Relaxed crystal structures

Ag6HfF12 (R-3), relaxed in r2SCAN+rVV10:
{"group": "R-3", "cell": {"a": 10.102, "c": 9.651}, "sites": [["Ag", "18f", 0.0387, 0.2463, 0.645], ["Hf", "3a", 0, 0, 0], ["F", "18f", 0.0195, 0.2323, 0.398], ["F", "18f", 0.0541, 0.1842, 0.8838]]}

Ag6SnF12 (R-3), relaxed in r2SCAN+rVV10:
{"group": "R-3", "cell": {"a": 10.027, "c": 9.705}, "sites": [["Ag", "18f", 0.0396, 0.2476, 0.6462], ["Sn", "3a", 0, 0, 0], ["F", "18f", 0.0209, 0.2317, 0.398], ["F", "18f", 0.0591, 0.1848, 0.8861]]}

Ag3Cd2F7 (Cmc21), relaxed in r2SCAN+rVV10:
{"group": "Cmc2_1", "cell": {"a": 20.853, "b": 5.494, "c": 6.06}, "sites": [["Ag", "4a", 0, 0.2187, 0], ["Ag", "8b", 0.2176, 0.3159, 0.175], ["Cd", "8b", 0.1024, 0.2478, 0.5834], ["F", "4a", 0, 0.3741, 0.6273], ["F", "8b", 0.0709, 0.0706, 0.2754], ["F", "8b", 0.1389, 0.4419, 0.8798], ["F", "8b", 0.1947, 0.071, 0.4799]]}

Ag6MgF12 (R-3), relaxed in r2SCAN+rVV10:
{"group": "R-3", "cell": {"a": 10.013, "c": 9.072}, "sites": [["Ag", "18f", 0.0542, 0.2556, 0.6573], ["Mg", "3a", 0, 0, 0], ["F", "18f", 0.0219, 0.2384, 0.4092], ["F", "18f", 0.0429, 0.1842, 0.8835]]}
